Relaxed surfaces of CoBiSe (P213)

Miller indices refer to the conventional cell with roughly a = 6.1 Å. A slab's termination, or an adsorbate's site, needn't be the most stable one. Unless it was free, the lattice is the bulk crystal's, which may come from another functional.

A (210) slab (16 Bi, 16 Co and 16 Se atoms), relaxed in r2SCAN+rVV10:
48
Lattice="6.1035 0 0 0 13.6478 0 0 0 25.2826" pbc="T T F"
Bi 4.737 0.198 8.106
Bi 3.194 3.714 8.116
Se 5.544 10.485 8.106
Se 4.033 7.198 8.249
Co 6.054 8.299 8.529
Se 1.867 12.906 8.542
Bi 1.023 5.927 8.736
Co 3.644 11.52 8.728
Se 0.587 2.487 8.86
Bi 2.335 9.312 8.873
Co 2.637 1.399 9.286
Co 6.063 12.139 9.751
Co 3.298 5.6 9.952
Se 5.462 5.087 10.844
Bi 5.28 8.448 10.922
Se 4.016 1.683 11.058
Co 0.024 2.772 11.12
Bi 3.885 11.891 11.164
Bi 0.917 0.348 11.438
Co 2.935 9.471 11.434
Se 2.349 7.145 11.543
Bi 2.367 3.829 11.615
Se 0.758 10.62 11.573
Co 0.186 6.646 12.526
Co 3.237 0.178 12.756
Bi 5.419 2.995 13.667
Se 3.81 9.851 13.709
Se 5.401 13.327 13.74
Bi 3.969 6.476 13.845
Co 5.987 11.001 13.848
Bi 0.833 8.581 14.118
Co 3.076 4.052 14.162
Se 0.964 5.141 14.224
Se 2.41 1.737 14.439
Bi 2.228 12.024 14.361
Co 0.246 1.224 15.331
Co 3.011 8.333 15.532
Co 5.689 5.425 15.997
Se 3.638 4.337 16.422
Bi 5.386 11.159 16.409
Bi 4.074 0.897 16.547
Co 0.592 8.952 16.554
Se 4.919 7.566 16.74
Co 3.002 12.173 16.754
Se 0.981 13.274 17.033
Bi 0.142 3.11 17.167
Bi 1.686 6.626 17.176
Se 2.493 9.986 17.177

A (100) slab (8 Bi, 8 Co and 8 Se atoms), relaxed in r2SCAN+rVV10:
24
Lattice="6.1035 0 0 0 6.1035 0 0 0 25.2589" pbc="T T F"
Bi 0.94 5.093 7.227
Se 2.242 2.127 7.396
Co 3.119 0.104 8.109
Co 0.222 2.919 8.409
Se 5.345 0.725 8.695
Bi 3.9 3.847 8.807
Bi 2.213 0.908 10.32
Se 0.789 3.925 10.37
Co 5.998 6.044 10.981
Co 2.961 3.239 11.205
Bi 5.289 2.293 11.903
Se 3.829 5.398 11.871
Se 2.274 2.347 13.388
Bi 0.814 5.344 13.356
Co 3.143 0.188 14.054
Co 0.106 2.992 14.278
Se 5.315 0.874 14.888
Bi 3.89 3.96 14.939
Bi 2.203 0.795 16.452
Se 0.759 3.777 16.564
Co 5.882 5.971 16.85
Co 2.984 3.156 17.15
Se 3.861 5.179 17.863
Bi 5.163 2.041 18.032

A (110) slab (12 Bi, 12 Co and 12 Se atoms), relaxed in r2SCAN+rVV10 with the first 12 atoms held:
36
Lattice="6.1035 0 0 0 8.6316 0 0 0 26.4118" pbc="T T F"
Bi 0.822 6.474 11.546
Bi 3.874 4.316 11.712
Bi 5.282 0.996 12.708
Se 0.769 3.245 12.708
Co 3.159 6.625 12.708
Co 2.945 2.158 12.859
Se 2.283 0 13.779
Se 5.335 6.474 13.795
Co 5.997 4.316 14.715
Se 3.82 3.229 14.866
Bi 2.23 5.478 14.866
Co 0.107 8.48 14.866
Bi 0.939 2.189 7.152
Bi 3.26 0.059 7.276
Bi 5.129 5.224 8.356
Se 0.716 7.521 8.448
Co 3.127 2.302 8.548
Co 2.904 6.561 8.779
Se 5.348 2.111 9.404
Se 2.231 4.324 9.457
Co 5.998 8.615 10.41
Co 0.061 4.165 10.522
Bi 2.211 1.139 10.615
Se 3.871 7.566 10.581
Bi 0.786 2.129 15.831
Bi 3.88 0.159 16.134
Bi 5.384 5.242 17.034
Se 0.901 7.525 16.998
Co 3.013 2.52 17.159
Co 3.038 6.507 17.192
Co 0.625 3.215 18.046
Co 5.897 0.65 18.084
Se 2.427 4.539 18.261
Se 4.768 2.461 18.786
Se 4.097 7.832 18.913
Bi 1.946 1.221 19.335

A (211) slab (20 Bi, 20 Co and 20 Se atoms), relaxed in r2SCAN+rVV10 with the first 18 atoms held:
60
Lattice="8.6316 0 0 0 10.5716 0 0 0 26.6568" pbc="T T F"
Se 5.387 2.206 11.508
Bi 7.469 4.811 11.455
Co 4.316 0.062 11.952
Co 0.151 0.062 12.213
Bi 3.32 8.335 12.701
Se 1.087 5.73 12.754
Se 0 2.206 13.363
Co 6.474 3.339 13.372
Se 6.474 7.478 13.372
Bi 6.474 10.233 13.372
Co 2.007 3.586 13.459
Bi 4.316 4.811 13.468
Bi 3.154 1.287 13.947
Se 1.071 9.253 14
Co 0 7.109 14.443
Co 4.467 7.109 14.705
Se 5.403 2.206 15.245
Bi 7.636 4.811 15.193
Se 8.419 9.345 7.326
Bi 3.613 4.918 7.611
Se 1.051 1.888 7.93
Bi 3.805 1.949 7.903
Bi 6.629 6.84 8.342
Se 6.543 3.913 8.458
Co 0.492 7.684 8.682
Bi 3.012 8.354 8.706
Se 1.18 5.518 8.934
Co 1.177 10.23 8.874
Co 7.3 9.458 9.295
Co 0.03 3.49 9.461
Co 4.519 3.662 9.764
Bi 7.674 1.231 10.206
Se 5.295 9.274 10.319
Se 4.341 5.792 10.831
Co 2.195 6.841 10.757
Se 2.152 0.39 10.928
Bi 2.21 3.168 10.876
Co 6.296 7.174 10.928
Bi 0.059 8.317 11.087
Bi 2.144 6.669 15.834
Se 2.162 3.93 15.851
Co 6.233 0.037 15.955
Bi 8.512 1.277 16.045
Se 4.302 9.167 15.98
Co 2.18 10.355 15.954
Se 5.348 5.73 16.374
Bi 7.52 8.36 16.476
Co 4.385 3.679 16.885
Co 0.166 3.563 17.291
Bi 3.468 1.418 17.629
Se 1.191 9.205 17.828
Co 6.498 6.6 18.071
Co 1.152 0.915 18.224
Se 6.076 0.422 18.289
Co 1.977 7.005 18.327
Se 0.003 5.794 18.401
Bi 6.47 3.238 18.547
Bi 4.415 7.991 18.671
Bi 3.379 4.909 18.985
Se 1.052 2.815 19.355
